Relaxed structures from a DFT study of randomly placed interstitial O atoms in MoSi2 (I4/mmm); 3.2 per 100 lattice sites

They can include metastable forms, forms that only their symmetry keeps from distorting, and reference structures, such as a clean host or a free molecule. Many lattices were held, and may come from another functional. Learned potentials proposed many of the starting structures, and made any amorphous part.

A periodic cell (63 Mo, 6 O and 126 Si atoms), relaxed in PBEsol with the lattice free:
195
Lattice="-11.3034 4.7857 3.9588 6.4558 9.5717 7.9072 1.6188 7.9783 -11.8673" pbc="T T T"
Mo 1.611 7.982 -11.827
Si -4.846 11.026 -9.28
Si 1.598 7.979 -9.184
Si -1.526 11.17 -9.183
Si 1.636 11.173 -9.177
Mo -3.233 9.58 -7.955
Mo -0.008 6.373 -7.878
Mo 0.038 9.579 -7.879
Mo -3.018 12.769 -7.875
Mo 3.243 12.765 -7.892
Mo 3.227 9.567 -7.831
Mo -6.584 12.754 -7.565
Si -1.598 7.957 -6.598
Si 1.62 7.98 -6.564
Si -1.572 11.16 -6.584
Si 1.623 11.188 -6.583
Si -8.125 11.153 -6.524
Si -4.837 11.204 -6.511
Si -4.854 14.297 -6.51
Si -8.086 14.363 -6.515
Si -3.237 6.366 -5.301
Si 0.022 6.38 -5.264
Si -3.188 9.545 -5.281
Si 0.039 9.544 -5.263
Si -6.475 9.623 -5.27
Si -3.159 12.775 -5.298
Si -0.02 12.772 -5.287
Si 3.188 9.59 -5.21
Si -6.465 12.733 -5.156
Si 3.211 12.791 -5.24
Si -6.458 15.936 -5.218
Mo -1.613 14.569 -4.056
Mo -1.417 4.775 -4.049
Mo -1.55 10.939 -4.019
Mo -8.278 11.138 -3.979
Mo -4.576 11.161 -3.977
Mo -4.871 17.543 -3.954
Mo -1.614 7.908 -3.92
Mo -4.848 7.986 -3.923
Mo 1.607 7.986 -3.913
Mo 1.602 11.196 -3.925
Mo 4.822 11.181 -3.942
Mo -4.824 14.344 -3.868
Mo 1.588 14.401 -3.924
Mo 4.806 14.399 -3.947
O -3.236 4.772 -3.101
O -6.428 11.157 -3.056
O -1.604 12.77 -3.08
O 3.205 17.552 -3.102
Si 0.002 3.179 -2.659
Si 0.024 6.372 -2.627
Si -3.214 6.494 -2.568
Si -9.709 9.548 -2.632
Si -3.189 9.528 -2.617
Si 0.025 9.548 -2.627
Si 3.228 9.576 -2.643
Si 0.118 12.77 -2.561
Si 3.207 12.789 -2.648
Si 3.215 15.841 -2.559
Si 6.447 15.949 -2.647
Si -6.467 15.958 -2.625
Si -3.25 15.984 -2.635
Si -0.028 15.994 -2.637
Si -6.464 9.442 -2.549
Si -3.325 12.777 -2.518
Si -6.458 12.886 -2.518
Si 1.633 4.756 -1.279
Si -8.123 7.967 -1.289
Si -4.825 7.972 -1.272
Si -1.541 7.963 -1.272
Si 1.634 7.962 -1.283
Si 1.627 11.141 -1.279
Si 4.822 11.181 -1.307
Si 1.557 14.415 -1.264
Si 4.866 14.361 -1.283
Si -4.87 17.566 -1.291
Si -1.655 17.593 -1.291
Si -4.968 4.768 -1.248
Si -1.456 4.782 -1.218
Si -1.593 11.032 -1.206
Si -4.712 11.113 -1.183
Si -8.205 11.158 -1.197
Si -4.827 14.419 -1.244
Si -1.634 14.508 -1.209
Si 1.463 17.594 -1.224
Si 4.971 17.557 -1.216
Mo -3.209 3.164 -0.044
Mo 0.027 3.174 0.043
Mo -6.458 6.388 0.012
Mo -3.195 6.363 -0.042
Mo 0.045 6.381 0.032
Mo -9.682 9.545 0.048
Mo -3.206 9.52 0.048
Mo -6.455 9.553 -0.011
Mo 0.029 9.551 0.035
Mo 3.227 9.57 -0.001
Mo -6.459 12.745 -0.003
Mo -3.206 12.772 0.014
Mo -0.029 12.768 -0.032
Mo 3.209 12.782 -0.019
Mo 6.441 12.756 -0.018
Mo -3.263 15.993 0.038
Mo -0.043 16.011 0.036
Mo 3.206 15.989 -0.034
Mo -3.278 19.141 0.007
Mo -0.046 19.216 0
Si -4.687 4.771 1.248
Si -1.587 1.606 1.324
Si -1.576 4.777 1.314
Si 1.637 4.768 1.324
Si -8.131 7.925 1.313
Si -4.802 7.969 1.301
Si -1.579 7.953 1.322
Si 1.642 7.97 1.319
Si -8.07 11.144 1.328
Si -4.852 11.154 1.326
Si -1.612 11.161 1.322
Si 1.613 11.183 1.296
Si 4.822 11.179 1.279
Si -4.864 14.363 1.314
Si -1.64 14.374 1.313
Si 1.578 14.381 1.298
Si 4.842 14.369 1.298
Si -4.882 17.568 1.302
Si -1.656 17.592 1.322
Si 1.608 17.586 1.316
O -8.737 4.784 2.352
Si -9.765 6.371 2.64
Si -3.187 6.392 2.65
Si -6.41 6.484 2.577
Si 3.226 9.587 2.644
Si -3.25 12.761 2.646
Si -0.033 12.76 2.615
Si 3.216 12.794 2.592
Si 6.451 12.756 2.597
Si -0.042 15.995 2.633
Si 0.023 6.381 2.666
Si 3.226 6.377 2.657
Si -6.474 9.535 2.655
Si -3.234 9.555 2.662
Si 0.001 9.57 2.652
Si -6.472 12.755 2.655
Si -3.261 15.968 2.65
Si -3.274 19.137 2.65
O -6.533 4.764 3.099
Mo 1.401 14.374 3.848
Mo -1.565 4.794 3.941
Mo -8.078 7.912 3.949
Mo -4.872 7.951 3.939
Mo -1.611 7.983 3.933
Mo 1.616 7.988 3.945
Mo -4.869 11.149 3.937
Mo -1.636 11.173 3.923
Mo 1.619 11.206 3.937
Mo 4.83 11.197 3.936
Mo -4.88 14.357 3.931
Mo -1.656 14.366 3.932
Mo -8.072 11.141 3.957
Mo -1.62 17.581 3.968
Si -3.254 9.577 5.223
Si -0.031 9.584 5.229
Si 3.243 9.579 5.237
Si -3.285 12.745 5.209
Si -0.025 12.74 5.231
Si -6.476 12.753 5.244
Si -3.265 15.967 5.213
Si -0.022 15.976 5.245
Si -3.214 6.401 5.265
Si -0.008 6.402 5.256
Si 3.215 6.397 5.256
Si -6.477 9.54 5.252
Si 3.239 12.621 5.332
Si -1.702 14.357 6.429
Si -1.641 8.009 6.546
Si -1.673 11.169 6.549
Si -4.868 7.998 6.591
Si 1.599 8.021 6.56
Si 4.852 7.978 6.581
Si -4.887 11.145 6.579
Si 1.577 11.107 6.552
Si 4.915 11.15 6.592
Si -4.884 14.357 6.562
Mo -0.224 9.601 7.799
Mo 3.415 9.586 7.809
Mo -3.298 12.739 7.808
Mo -3.287 15.971 7.822
Mo -3.282 9.605 7.931
Mo 0.02 12.715 7.932
Mo -6.468 12.756 7.885
Si -1.604 14.332 8.753
Si -4.887 11.16 9.191
Si -1.717 11.207 9.202
Si -4.866 14.354 9.161
Si 1.701 11.286 9.285
Si -3.352 12.757 10.543

A periodic cell (63 Mo, 6 O and 126 Si atoms), relaxed in PBEsol with the lattice free:
195
Lattice="-11.2097 4.8364 3.9489 6.4043 9.6758 7.8903 -1.5974 8.0659 -11.842" pbc="T T T"
Si -1.592 8.074 -9.199
Si -7.993 11.268 -9.184
Si -4.804 11.287 -9.198
Si -1.597 11.29 -9.193
Mo -6.413 9.651 -7.89
Mo -3.205 9.705 -7.927
Mo 0.019 9.71 -7.921
Mo -9.586 12.893 -7.887
Si -1.6 8.202 -6.682
Si -4.773 8.093 -6.602
Si -11.18 11.305 -6.567
Si -7.992 11.28 -6.602
Si -4.801 11.322 -6.614
Si -1.606 11.32 -6.614
Si -1.636 14.518 -6.576
Si -3.264 6.387 -5.354
Si 0.138 6.431 -5.347
Si -6.327 9.696 -5.274
Si -3.221 9.705 -5.3
Si -0.002 9.706 -5.265
Si -9.609 12.899 -5.258
Si -6.422 12.922 -5.298
Si -3.207 12.94 -5.294
Si 0.005 12.949 -5.264
Si -9.63 9.682 -5.227
Si -3.223 16.133 -5.247
Si -0.025 16.139 -5.238
O -1.561 6.477 -4.765
Mo -4.812 11.494 -4.055
Mo -4.701 7.847 -3.984
Mo -7.943 8.057 -3.965
Mo 1.627 11.334 -3.987
Mo -1.631 11.371 -3.972
Mo -8.032 14.5 -3.982
Mo -4.821 14.517 -3.987
Mo -1.604 14.532 -3.96
Mo 1.649 14.509 -3.962
Mo -1.595 4.604 -3.868
Mo -11.188 11.296 -3.906
Mo -7.986 11.269 -3.939
Mo 1.613 17.742 -3.943
Mo -1.627 8.316 -3.837
O -4.81 9.682 -3.08
Si -6.423 16.005 -2.761
Si -0.01 6.258 -2.662
Si -9.58 9.618 -2.665
Si -0.033 9.877 -2.71
Si -9.604 12.936 -2.674
Si -6.437 12.911 -2.659
Si -3.201 12.958 -2.657
Si 0.014 12.955 -2.673
Si -9.621 16.122 -2.681
Si -3.226 16.099 -2.68
Si 0.018 16.14 -2.656
Si 0.004 19.329 -2.65
Si 0.022 3.164 -2.627
Si -6.371 6.422 -2.63
Si -3.157 6.357 -2.596
Si 3.243 12.911 -2.615
Si 3.223 16.158 -2.636
Si -6.529 9.683 -2.549
Si -3.1 9.82 -2.534
Si 1.696 8.027 -1.395
Si -1.764 8.054 -1.377
Si -8.14 17.775 -1.418
Si -4.722 17.767 -1.435
Si -4.78 4.799 -1.274
Si -1.619 4.753 -1.294
Si -11.185 8.009 -1.302
Si -7.983 8.002 -1.28
Si -8.032 11.325 -1.286
Si 1.601 11.315 -1.313
Si -1.604 11.42 -1.28
Si -8.04 14.514 -1.309
Si -4.847 14.508 -1.344
Si 1.638 14.516 -1.331
Si -1.603 14.577 -1.345
Si -1.604 17.709 -1.348
Si 1.635 17.751 -1.33
Si -4.767 20.988 -1.293
Si -4.773 7.923 -1.212
Si -4.815 11.443 -1.21
O -0.047 8.092 -0.889
O -6.434 17.73 -0.87
Mo -3.443 16.133 -0.118
Mo 0.209 16.135 -0.09
Mo -3.21 3.187 0.018
Mo 0.019 3.179 -0.006
Mo -9.578 6.441 0.003
Mo -6.396 6.418 0.023
Mo -3.169 6.422 0.031
Mo -9.603 9.646 -0.033
Mo 3.136 9.633 0.021
Mo -6.391 9.664 -0.026
Mo -3.205 9.706 -0.021
Mo -9.669 12.881 0.019
Mo -6.459 12.898 0.014
Mo 3.199 12.858 -0.003
Mo -3.195 12.971 0.033
Mo -0.009 12.98 -0.003
Mo 3.257 16.117 0.039
Mo -3.204 19.312 0.004
Mo -0.025 6.242 0.062
Mo -0.042 9.92 0.07
Mo -6.438 15.927 0.112
Mo -6.381 19.546 0.097
O -1.626 16.148 0.85
Si 4.805 14.375 1.232
Si -1.591 1.604 1.294
Si -7.988 4.825 1.309
Si -4.799 4.809 1.313
Si -1.609 4.786 1.324
Si 1.567 4.794 1.301
Si -7.984 8.042 1.301
Si -4.786 8.064 1.311
Si -1.595 8.07 1.344
Si 1.376 8.075 1.266
Si -8.012 11.233 1.276
Si -4.812 11.308 1.304
Si -1.625 11.349 1.332
Si 1.564 11.329 1.303
Si -8.057 14.529 1.321
Si -4.822 14.495 1.341
Si 1.631 14.454 1.281
Si -4.842 17.738 1.347
Si -1.581 14.419 1.394
Si -1.58 17.869 1.387
Si 3.195 6.322 2.544
Si -6.395 6.442 2.649
Si -3.197 6.443 2.649
Si -0.03 6.417 2.645
Si -9.599 9.632 2.646
Si -6.406 9.675 2.644
Si -3.194 9.681 2.645
Si 3.187 9.796 2.557
Si 3.201 12.844 2.645
Si -6.398 19.372 2.644
Si -9.585 6.435 2.656
Si -0.036 9.722 2.653
Si -6.439 12.888 2.652
Si -3.229 12.906 2.665
Si 0.04 12.897 2.694
Si -6.43 16.081 2.65
Si -3.32 16.11 2.716
Si 0.161 16.079 2.692
O 3.161 8.058 3.058
Mo -4.814 4.836 3.931
Mo -1.606 4.835 3.937
Mo 1.622 4.863 3.938
Mo -7.994 8.064 3.943
Mo -4.811 8.066 3.934
Mo -1.638 8.076 3.938
Mo 4.798 11.221 3.92
Mo -4.792 11.277 3.921
Mo -1.587 14.533 3.919
Mo -11.178 4.853 3.953
Mo -8.04 11.29 3.956
Mo -1.615 11.32 3.958
Mo 1.607 11.253 3.953
Mo -4.802 14.501 3.957
Mo 1.653 14.451 3.966
Mo -4.789 17.719 3.959
Mo 1.377 8.068 4.052
Si -9.591 6.448 5.242
Si -6.406 6.45 5.23
Si -3.209 6.46 5.218
Si -6.367 9.663 5.216
Si -3.193 9.683 5.234
Si -6.299 12.892 5.171
Si -3.185 12.908 5.247
Si -6.376 16.111 5.234
Si -3.171 16.115 5.248
Si 3.18 6.545 5.261
Si 3.192 9.643 5.287
Si -0.039 9.69 5.279
Si 3.207 12.825 5.278
Si 0.009 12.889 5.257
Si -8 8.078 6.577
Si -4.811 8.073 6.568
Si 4.823 8.086 6.585
Si 4.817 11.25 6.607
Si -4.789 11.286 6.568
Si -1.603 11.292 6.594
Si 1.595 11.258 6.607
Si -4.772 14.526 6.583
Si -1.571 14.507 6.593
Mo -6.412 9.708 7.887
Mo -3.232 9.697 7.9
Mo -0.028 9.688 7.893
Mo -6.219 12.929 7.94
Mo -3.151 12.924 7.863
Mo 0.013 12.894 7.894
Si -4.75 11.425 9.138
Si -1.583 11.318 9.173
Si -4.769 14.521 9.211

A periodic cell (63 Mo, 6 O and 126 Si atoms), relaxed in PBEsol with the lattice free:
195
Lattice="-4.7921 -4.8215 11.8375 -9.6168 9.6826 0.0029 -6.398 -9.6716 -7.9069" pbc="T T T"
Mo -16.022 -0.01 -7.854
Si -8.003 -8.029 -6.594
Si -11.195 -4.808 -6.605
Si -14.418 -1.617 -6.587
Si -9.587 -6.427 -5.263
Si -12.809 -3.217 -5.256
Si -9.571 -3.203 -5.251
Si -6.412 -6.458 -5.239
Si -16.039 0 -5.244
Si -12.85 -0.033 -5.232
Mo -11.19 -8.032 -3.993
Mo -7.991 -8.038 -3.968
Mo -11.172 -4.8 -3.984
Mo -14.429 -1.626 -3.957
Mo -11.191 -1.611 -3.965
Mo -11.182 1.547 -3.973
Mo -7.978 -4.828 -3.939
Mo -4.756 -4.811 -3.875
Mo -7.981 -1.593 -3.931
Mo -14.447 1.577 -3.943
Si -12.681 -6.415 -2.767
Si -9.595 -9.644 -2.684
Si -6.401 -6.469 -2.663
Si -9.576 -6.416 -2.676
Si -16.079 -3.217 -2.69
Si -12.767 -3.202 -2.688
Si -9.572 -3.2 -2.663
Si -16.041 -0.012 -2.655
Si -12.81 -0.027 -2.66
Si -12.8 3.052 -2.702
Si -9.567 3.129 -2.663
Si -6.401 -3.171 -2.649
Si -3.364 -2.964 -2.592
Si -9.585 -0.013 -2.65
Si -6.39 0.039 -2.642
Si -11.186 -8.008 -1.365
Si -4.892 -4.848 -1.368
Si -14.423 -4.704 -1.419
Si -17.657 -1.617 -1.367
Si -7.984 -8.022 -1.345
Si -11.172 -4.812 -1.339
Si -7.978 -4.822 -1.309
Si -14.43 -1.62 -1.323
Si -11.198 -1.604 -1.317
Si -7.981 -1.584 -1.3
Si -4.842 -1.49 -1.259
Si -14.433 1.576 -1.307
Si -11.186 1.551 -1.306
Si -7.986 1.612 -1.277
Si -4.801 1.664 -1.284
Si -11.041 4.594 -1.328
Si -8.009 4.803 -1.266
Si -1.623 -1.463 -1.218
O -14.366 -6.43 -0.869
O -12.739 4.904 -0.913
Mo -9.594 -9.477 -0.145
Mo -12.814 -3.238 -0.064
Mo -12.795 -9.632 -0.037
Mo -9.557 -6.4 -0.005
Mo -6.358 -6.438 -0.02
Mo -16.036 -3.24 -0.039
Mo -9.565 -3.171 -0.034
Mo -6.367 -3.211 -0.018
Mo -16.05 -0.026 -0.02
Mo -12.811 -0.028 -0.036
Mo -9.59 0.005 0
Mo -6.409 0.037 0.016
Mo -3.221 0.083 0.019
Mo -9.597 3.185 0.03
Mo -6.404 3.247 0.015
Mo -9.671 6.417 -0.029
Mo -6.432 6.455 0.025
Mo -12.588 -6.414 0.147
Mo -3.217 -2.97 0.074
Mo -12.798 3.04 0.054
O -9.664 -11.291 0.805
Si -11.196 -8.163 1.245
Si -11.158 -4.666 1.227
Si -7.973 -8.086 1.257
Si -14.41 -8.026 1.316
Si -17.645 -4.839 1.304
Si -14.422 -4.816 1.304
Si -7.963 -4.767 1.261
Si -4.762 -4.825 1.32
Si -17.543 -1.628 1.334
Si -14.406 -1.623 1.27
Si -11.179 -1.589 1.271
Si -7.988 -1.582 1.295
Si -4.821 -1.563 1.336
Si -1.612 -1.583 1.344
Si -14.424 1.578 1.295
Si -11.207 1.578 1.314
Si -7.999 1.614 1.315
Si -4.805 1.652 1.306
Si -8.029 4.846 1.309
Si -11.265 4.857 1.34
Si -11.355 -11.26 1.381
Si -9.423 -6.414 2.536
Si -16.012 -6.422 2.647
Si -12.866 -6.408 2.573
Si -6.39 -6.448 2.635
Si -15.993 -3.228 2.602
Si -12.771 -3.207 2.601
Si -9.571 -3.18 2.63
Si -6.389 -3.206 2.644
Si -3.222 -3.197 2.637
Si -16.012 -0.01 2.605
Si -12.797 -0.017 2.609
Si -9.6 0.009 2.645
Si -6.397 0.03 2.649
Si -3.2 0.036 2.65
Si -12.835 3.2 2.629
Si -9.625 3.226 2.641
Si -6.41 3.25 2.631
Si -9.637 6.451 2.647
Si -12.815 -9.606 2.662
Si -9.59 -9.528 2.663
Si -19.244 -3.353 2.686
O -11.124 -6.42 3.098
Mo -17.827 -1.617 3.761
Mo -14.217 -1.625 3.844
Mo -11.216 -11.288 3.929
Mo -14.398 -11.224 3.936
Mo -8.002 -8.052 3.942
Mo -14.366 -8.004 3.943
Mo -14.372 -4.807 3.95
Mo -8.015 -4.813 3.917
Mo -4.817 -4.845 3.923
Mo -11.17 -1.572 3.935
Mo -7.98 -1.58 3.943
Mo -4.809 -1.586 3.931
Mo -1.606 -1.604 3.932
Mo -14.447 1.57 3.945
Mo -11.237 1.601 3.928
Mo -11.243 4.838 3.914
Mo -17.599 -4.81 3.978
Mo -11.166 -4.607 4.047
Mo -8.01 1.64 3.972
Mo -8.021 4.836 3.964
Mo -11.19 -8.22 4.073
O -16.057 -1.67 4.77
Si -15.98 -6.433 5.242
Si -6.413 -6.432 5.234
Si -6.388 -3.192 5.222
Si -3.223 -3.237 5.219
Si -12.803 0.012 5.238
Si -9.639 0.009 5.224
Si -6.358 0.013 5.219
Si -12.852 3.208 5.217
Si -9.757 3.223 5.163
Si -12.795 -9.667 5.276
Si -9.595 -9.687 5.277
Si -12.744 -6.413 5.289
Si -9.609 -6.412 5.285
Si -15.977 -3.376 5.333
Si -19.225 -3.214 5.261
Si -12.771 -3.19 5.272
Si -9.574 -3.151 5.267
Si -16.007 0.072 5.314
Si -4.825 -4.845 6.532
Si -4.778 -1.604 6.533
Si -8.016 1.516 6.492
Si -11.24 4.821 6.546
Si -11.173 -8.047 6.613
Si -7.994 -8.044 6.569
Si -14.326 -4.84 6.607
Si -11.172 -4.768 6.594
Si -8.006 -4.776 6.566
Si -17.753 -1.625 6.645
Si -14.251 -1.619 6.627
Si -11.181 -1.573 6.612
Si -7.985 -1.576 6.592
Si -14.432 1.627 6.575
Si -11.25 1.616 6.594
Mo -6.436 -6.259 7.827
Mo -16.007 -0.238 7.753
Mo -12.836 6.248 7.775
Mo -9.602 -6.374 7.892
Mo -12.76 -3.21 7.918
Mo -9.578 -3.157 7.907
Mo -6.375 -3.165 7.907
Mo -12.819 0.016 7.935
Mo -9.593 0.062 7.885
Mo -12.887 3.195 7.912
Mo -9.812 3.236 7.977
O -16.07 1.536 8.796
Si -4.815 -4.823 9.205
Si -8.013 -4.749 9.196
Si -11.187 -1.572 9.203
Si -7.993 -1.561 9.192
Si -11.24 1.634 9.232
Si -14.315 1.647 9.291
Si -6.411 -3.221 10.571
Si -9.595 0.047 10.56
Si -12.829 3.259 10.585
